Relaxed point defects in SnP2N4 (Pna21)

Each is one defect in a periodic cell, named by the atoms that it adds and removes. Nearby atoms may have rearranged, and its site needn't be the most stable one. Unless it was free, the lattice is the bulk crystal's, which may come from another functional.

Si in place of one P atom (N64P31SiSn16, charge +1), loosely relaxed in r2SCAN+rVV10:
112
Lattice="0 -7.7581 -9.5618 0 7.7581 -9.5618 9.6171 -7.7581 0" pbc="T T T"
P 6.41 -4.417 -18.051
P 8.338 -6.702 -18.045
N 7.939 -6.867 -16.469
N 6.682 -4.103 -16.465
N 1.862 0.144 -16.431
N 1.9 -2.54 -16.133
N 4.536 -2.547 -15.972
N 9.319 -9.128 -15.928
P 7.98 -8.306 -15.655
Sn 8.73 -4.86 -15.659
P 6.081 -2.824 -15.66
P 3.207 -3.38 -15.646
P 1.249 -1.124 -15.613
N 7.707 -7.985 -14.069
N 2.972 -3.699 -14.052
N 6.494 -2.971 -14.099
N 1.673 -0.976 -14.039
N 7.732 -5.305 -13.78
N 2.926 -6.393 -13.742
N 2.887 1.351 -13.705
N 5.134 -5.235 -13.575
N 0.284 1.268 -13.566
Sn 5.677 -8.669 -13.254
P 8.357 -6.735 -13.258
P 3.592 -4.976 -13.26
P 6.465 -4.405 -13.292
Sn 5.666 -0.9 -13.302
Sn 0.939 -3.036 -13.189
P 1.612 0.454 -13.22
N 7.995 -6.887 -11.678
N 3.221 -4.797 -11.683
N 6.795 -4.061 -11.721
N 1.903 -7.559 -11.644
N 1.884 0.133 -11.627
N 3.149 2.934 -11.639
N 4.668 -2.51 -11.454
N 6.792 -1.324 -11.484
N 6.742 -9.172 -11.378
N 9.37 -9.178 -11.155
N 2.01 -2.55 -11.197
N 9.36 -1.313 -11.214
P 3.404 -3.34 -10.952
P 6.192 -2.744 -10.991
Sn 8.746 -12.537 -10.869
P 6.077 -10.587 -10.877
P 8.037 -8.325 -10.875
Sn 3.922 -6.856 -10.859
Sn 8.763 -4.827 -10.897
P 8.043 -0.471 -10.915
Sn 3.92 0.904 -10.858
P 1.285 -1.125 -10.778
N 6.569 -2.846 -9.403
N 6.469 -10.734 -9.296
N 1.612 -8.752 -9.268
N 7.785 -8.007 -9.276
N 3.692 -3.636 -9.321
N 7.727 -0.191 -9.325
N 2.925 4.082 -9.26
N 1.538 -0.902 -9.186
N 7.515 -5.326 -9.071
N 4.881 -4.747 -9.137
N 7.696 -13.036 -8.986
N 2.825 -6.457 -9.004
N 2.849 1.395 -8.977
N 0.263 -6.467 -8.771
N 5.073 2.527 -8.808
N 0.217 1.408 -8.723
P 6.405 -4.244 -8.592
Sn 5.683 -8.697 -8.501
P 1.573 -7.324 -8.461
P 8.282 -6.672 -8.484
Sn 5.706 -0.857 -8.543
P 3.533 2.799 -8.466
Sn 0.872 4.747 -8.481
Si 3.359 -5.026 -8.362
P 1.559 0.563 -8.439
Sn 0.357 -2.708 -8.183
N 6.578 -4.056 -6.989
N 7.88 -6.816 -6.916
N 3.173 2.942 -6.887
N 3.067 -4.817 -6.752
N 1.873 0.254 -6.846
N 6.748 -9.169 -6.622
N 6.692 -1.396 -6.626
N 9.352 -9.041 -6.497
N 1.855 -2.48 -6.534
N 4.453 -2.529 -6.334
P 7.977 -8.242 -6.113
Sn 8.66 -4.734 -6.116
P 6.001 -2.791 -6.102
Sn 3.949 0.894 -6.091
Sn 3.89 -6.866 -6.028
P 3.13 -3.369 -6.02
P 1.29 -1.029 -6.044
N 6.468 -2.976 -4.551
N 7.808 -7.958 -4.525
N 1.591 -0.9 -4.469
N 2.868 -3.67 -4.421
N 7.671 -5.275 -4.243
N 5.05 -5.196 -4.018
N 0.308 1.396 -3.99
P 8.378 -6.658 -3.717
P 3.51 -4.959 -3.659
P 6.4 -4.398 -3.72
Sn 0.837 -2.979 -3.671
P 1.618 0.54 -3.667
N 8 -6.792 -2.14
N 6.689 -4.094 -2.131
N 1.918 -2.508 -1.807
N 4.532 -2.561 -1.609
P 3.195 -3.377 -1.292
P 1.278 -1.09 -1.295

Si in place of one P atom (N128P63SiSn32, charge -1), loosely relaxed in r2SCAN+rVV10:
224
Lattice="0 15.5162 0 9.6171 7.7581 -9.5618 -9.6171 7.7581 -9.5618" pbc="T T T"
N 0.206 16.887 -18.447
N 0.275 24.587 -18.354
Sn 0.924 20.264 -18.058
Sn 0.886 28.087 -18.05
N -1.67 16.437 -16.483
N 1.887 23.462 -16.458
N -1.663 24.194 -16.468
N 1.867 15.724 -16.379
N -2.903 14.138 -16.158
N 1.92 20.769 -16.155
N -2.9 21.892 -16.157
N 1.909 28.53 -16.135
N -0.28 21.945 -15.957
N -0.284 14.178 -15.947
P -1.613 15.008 -15.662
Sn -0.902 18.479 -15.693
P 3.205 19.89 -15.662
P 1.266 22.189 -15.651
P -1.616 22.762 -15.653
Sn -0.874 26.261 -15.66
P 3.19 27.658 -15.651
P 1.266 14.448 -15.625
N 2.922 11.824 -14.061
N -3.146 12.564 -14.079
N -1.89 15.333 -14.072
N 2.924 19.567 -14.075
N -3.159 20.323 -14.076
N 1.665 22.339 -14.078
N -1.892 23.077 -14.064
N 1.625 14.564 -14.031
N 2.904 16.873 -13.756
N -1.91 18.023 -13.77
N 2.897 24.647 -13.762
N -1.911 25.77 -13.767
N 0.285 16.847 -13.559
N -4.527 18.064 -13.581
N 5.097 18.068 -13.56
N 0.281 24.588 -13.571
N -4.526 25.83 -13.574
N 5.09 25.826 -13.562
P -3.19 11.13 -13.266
Sn 0.882 12.532 -13.267
Sn -3.918 14.622 -13.275
Sn 5.689 14.621 -13.274
P 1.612 16.014 -13.251
P -1.263 16.6 -13.264
P 3.549 18.298 -13.263
P -3.196 18.889 -13.269
Sn 0.897 20.272 -13.282
Sn -3.936 22.385 -13.258
Sn 5.692 22.379 -13.271
P 1.616 23.771 -13.263
P -1.266 24.347 -13.262
P 3.545 26.072 -13.255
N -6.464 10.715 -11.686
N 3.143 10.707 -11.682
N -2.905 11.449 -11.68
N 6.698 11.443 -11.667
N 1.885 15.711 -11.658
N -1.661 16.45 -11.689
N -6.458 18.45 -11.693
N 3.147 18.459 -11.689
N -2.924 19.201 -11.679
N 6.705 19.2 -11.672
N 1.89 23.456 -11.675
N -1.659 24.199 -11.687
N -7.696 13.018 -11.377
N 1.906 13.015 -11.371
N -2.889 14.147 -11.386
N 6.719 14.137 -11.376
N -7.708 20.744 -11.421
N 1.908 20.762 -11.378
N -2.899 21.894 -11.375
N 6.71 21.889 -11.383
N -5.071 12.964 -11.194
N 4.521 12.962 -11.182
N -0.28 14.195 -11.177
N -5.093 20.712 -11.191
N 4.524 20.711 -11.185
N -0.285 21.945 -11.176
Sn -0.872 10.734 -10.885
P -6.408 12.149 -10.878
P 3.188 12.143 -10.872
P -3.527 12.721 -10.876
P 6.07 12.711 -10.875
P 1.265 14.437 -10.861
P -1.612 15.018 -10.875
P 8.003 15.005 -10.876
Sn -5.692 16.408 -10.876
Sn 3.919 16.408 -10.88
Sn -0.894 18.504 -10.883
P -6.429 19.889 -10.887
P 3.192 19.891 -10.878
P -3.55 20.471 -10.87
P 6.07 20.467 -10.872
P 1.263 22.185 -10.872
P -1.619 22.768 -10.872
P 8.001 22.753 -10.88
Sn -5.703 24.159 -10.862
Sn 3.925 24.173 -10.87
N -1.897 7.573 -9.286
N 7.695 7.553 -9.295
N 2.897 11.828 -9.285
N -6.659 11.855 -9.286
N -3.113 12.584 -9.304
N 6.433 12.576 -9.291
N -7.952 14.587 -9.299
N 1.653 14.585 -9.285
N -1.891 15.331 -9.287
N 7.725 15.316 -9.287
N -6.702 19.58 -9.299
N 2.918 19.58 -9.288
N -3.153 20.32 -9.298
N 6.464 20.319 -9.298
N -7.977 22.265 -9.318
N 1.659 22.333 -9.297
N 2.883 9.13 -8.985
N -6.663 9.167 -9.013
N -1.882 10.273 -8.98
N 7.637 10.259 -8.996
N -6.724 16.89 -8.985
N 2.894 16.89 -8.985
N -1.916 18.019 -8.987
N 7.701 18.01 -8.985
N 0.282 9.069 -8.792
N -4.481 10.343 -8.792
N 5.054 10.318 -8.796
N 0.279 16.843 -8.789
N -4.534 18.069 -8.793
N 5.088 18.066 -8.789
P 1.611 8.248 -8.484
Si -8.018 8.27 -8.496
P -1.264 8.837 -8.478
P 8.324 8.845 -8.508
P -6.035 10.558 -8.502
P 3.514 10.558 -8.479
P 6.385 11.14 -8.487
P -3.16 11.154 -8.482
Sn 0.871 12.537 -8.484
Sn -3.921 14.616 -8.486
Sn 5.692 14.618 -8.491
P -8.006 16.016 -8.485
P 1.612 16.021 -8.48
P -1.267 16.599 -8.478
P 8.347 16.587 -8.479
P -6.082 18.319 -8.485
P 3.542 18.311 -8.479
P -3.2 18.89 -8.485
P 6.423 18.887 -8.485
Sn 0.887 20.282 -8.487
Sn -3.935 22.387 -8.476
Sn 5.692 22.375 -8.497
N 1.888 7.937 -6.896
N -1.658 8.684 -6.905
N -6.451 10.713 -6.924
N 3.128 10.707 -6.905
N 6.672 11.441 -6.897
N -2.88 11.47 -6.896
N 1.887 15.709 -6.892
N -1.661 16.45 -6.905
N -6.47 18.468 -6.909
N 3.146 18.463 -6.906
N -2.925 19.2 -6.896
N 6.7 19.203 -6.898
N -2.895 6.376 -6.593
N 1.906 13.015 -6.594
N -2.898 14.151 -6.588
N 1.91 20.764 -6.595
N -5.089 5.2 -6.397
N 4.525 5.196 -6.397
N -0.282 6.427 -6.4
N -5.077 12.958 -6.398
N 4.518 12.964 -6.399
N -0.283 14.199 -6.402
P -3.545 4.954 -6.085
P 6.073 4.955 -6.09
P 1.263 6.669 -6.085
P -1.615 7.25 -6.093
Sn -5.754 8.626 -6.144
Sn 3.922 8.65 -6.106
Sn -0.866 10.737 -6.092
P 3.186 12.14 -6.093
P -3.531 12.72 -6.083
P 6.064 12.715 -6.087
P 1.263 14.439 -6.087
P -1.615 15.02 -6.089
Sn -5.698 16.418 -6.1
Sn 3.921 16.408 -6.089
Sn -0.895 18.502 -6.09
P 3.192 19.893 -6.09
N 2.917 4.064 -4.504
N -3.147 4.803 -4.514
N 1.658 6.821 -4.513
N -1.889 7.566 -4.505
N 2.916 11.819 -4.507
N -3.143 12.566 -4.509
N 1.659 14.585 -4.516
N -1.891 15.328 -4.502
N 2.896 9.126 -4.212
N -1.905 10.26 -4.203
N 2.894 16.891 -4.197
N -1.917 18.014 -4.203
N 0.281 9.077 -4.011
N 0.28 16.837 -4.007
P -3.192 3.375 -3.686
Sn 0.881 4.759 -3.691
P 1.614 8.256 -3.705
P -1.265 8.835 -3.696
P 3.544 10.549 -3.706
P -3.19 11.129 -3.698
Sn 0.874 12.524 -3.725
P 1.613 16.013 -3.692
P -1.265 16.597 -3.689
P 3.545 18.314 -3.693
N 1.891 7.95 -2.116
N -1.658 8.682 -2.124
N 1.883 15.683 -2.111
N -1.658 16.437 -2.119
N -0.277 6.432 -1.622
N -0.292 14.166 -1.648
P 1.268 6.679 -1.308
Sn -0.874 10.744 -1.303
P 1.259 14.399 -1.307
Sn -0.817 2.925 -1.239
